Relaxed surfaces of Ba3Zn2P2Li3 (R3m)

Miller indices refer to the conventional cell with roughly a = 4.5 Å, c = 44.9 Å. A slab's termination, or an adsorbate's site, needn't be the most stable one. Unless it was free, the lattice is the bulk crystal's, which may come from another functional.

A (0001) slab with H added as an adsorbate (Ba9HLi9P6Zn6), relaxed in RPBE with the first 21 atoms held:
31
Lattice="0 7.8855 0 -6.8291 3.9428 0 0 0 28.2557" pbc="T T F"
Li 0 0 6.667
Li -2.276 3.943 6.667
Li -4.553 7.886 6.667
Li -2.276 1.314 7.413
Li -4.553 5.257 7.413
Li 0 5.257 7.413
P -4.553 2.629 7.622
P 0 2.629 7.622
P -2.276 6.571 7.622
Ba 0 0 9.937
Ba -2.276 3.943 9.937
Ba -4.553 7.886 9.937
P -2.276 1.314 11.963
P -4.553 5.257 11.963
P 0 5.257 11.963
Li -4.553 2.629 12.139
Li 0 2.629 12.139
Li -2.276 6.571 12.139
Ba 0 0 14.398
Ba -2.276 3.943 14.398
Ba -4.553 7.886 14.398
Zn -2.276 1.314 16.78
Zn -4.578 2.643 16.905
Zn -2.276 6.542 16.905
Zn -6.804 6.586 16.905
Zn -4.553 5.257 17.003
Zn 0 5.257 17.003
Ba -0.158 0.091 19.165
Ba -2.276 3.761 19.165
Ba -4.395 7.977 19.165
H -2.276 1.314 20.305

A (0001) slab with H added as an adsorbate (Ba9HLi9P6Zn6), relaxed in RPBE with the first 21 atoms held:
31
Lattice="0 7.8855 0 -6.8291 3.9428 0 0 0 28.2557" pbc="T T F"
Li 0 0 6.667
Li -2.276 3.943 6.667
Li -4.553 7.886 6.667
Li -2.276 1.314 7.413
Li -4.553 5.257 7.413
Li 0 5.257 7.413
P -4.553 2.629 7.622
P 0 2.629 7.622
P -2.276 6.571 7.622
Ba 0 0 9.937
Ba -2.276 3.943 9.937
Ba -4.553 7.886 9.937
P -2.276 1.314 11.963
P -4.553 5.257 11.963
P 0 5.257 11.963
Li -4.553 2.629 12.139
Li 0 2.629 12.139
Li -2.276 6.571 12.139
Ba 0 0 14.398
Ba -2.276 3.943 14.398
Ba -4.553 7.886 14.398
Zn -2.279 6.573 16.828
Zn -6.82 9.194 16.844
Zn -2.264 1.316 16.964
Zn -4.55 2.635 16.962
Zn -0.004 2.623 16.962
Zn -4.548 5.245 16.964
Ba -4.543 7.88 19.098
Ba -2.198 4.066 19.196
Ba -0.067 7.756 19.196
H -1.143 5.917 20.667

A (0001) slab with N added as an adsorbate (Ba9Li9NP6Zn6), relaxed in RPBE with the first 21 atoms held:
31
Lattice="0 7.8855 0 -6.8291 3.9428 0 0 0 28.2557" pbc="T T F"
Li 0 0 6.667
Li -2.276 3.943 6.667
Li -4.553 7.886 6.667
Li -2.276 1.314 7.413
Li -4.553 5.257 7.413
Li 0 5.257 7.413
P -4.553 2.629 7.622
P 0 2.629 7.622
P -2.276 6.571 7.622
Ba 0 0 9.937
Ba -2.276 3.943 9.937
Ba -4.553 7.886 9.937
P -2.276 1.314 11.963
P -4.553 5.257 11.963
P 0 5.257 11.963
Li -4.553 2.629 12.139
Li 0 2.629 12.139
Li -2.276 6.571 12.139
Ba 0 0 14.398
Ba -2.276 3.943 14.398
Ba -4.553 7.886 14.398
Zn -4.634 2.675 16.869
Zn -2.276 6.478 16.869
Zn -6.748 6.618 16.869
Zn -2.276 1.314 17.012
Zn -4.553 5.257 17.074
Zn 0 5.257 17.074
N -2.276 1.314 19.04
Ba -0.16 0.092 19.408
Ba -2.276 3.758 19.408
Ba -4.393 7.978 19.408
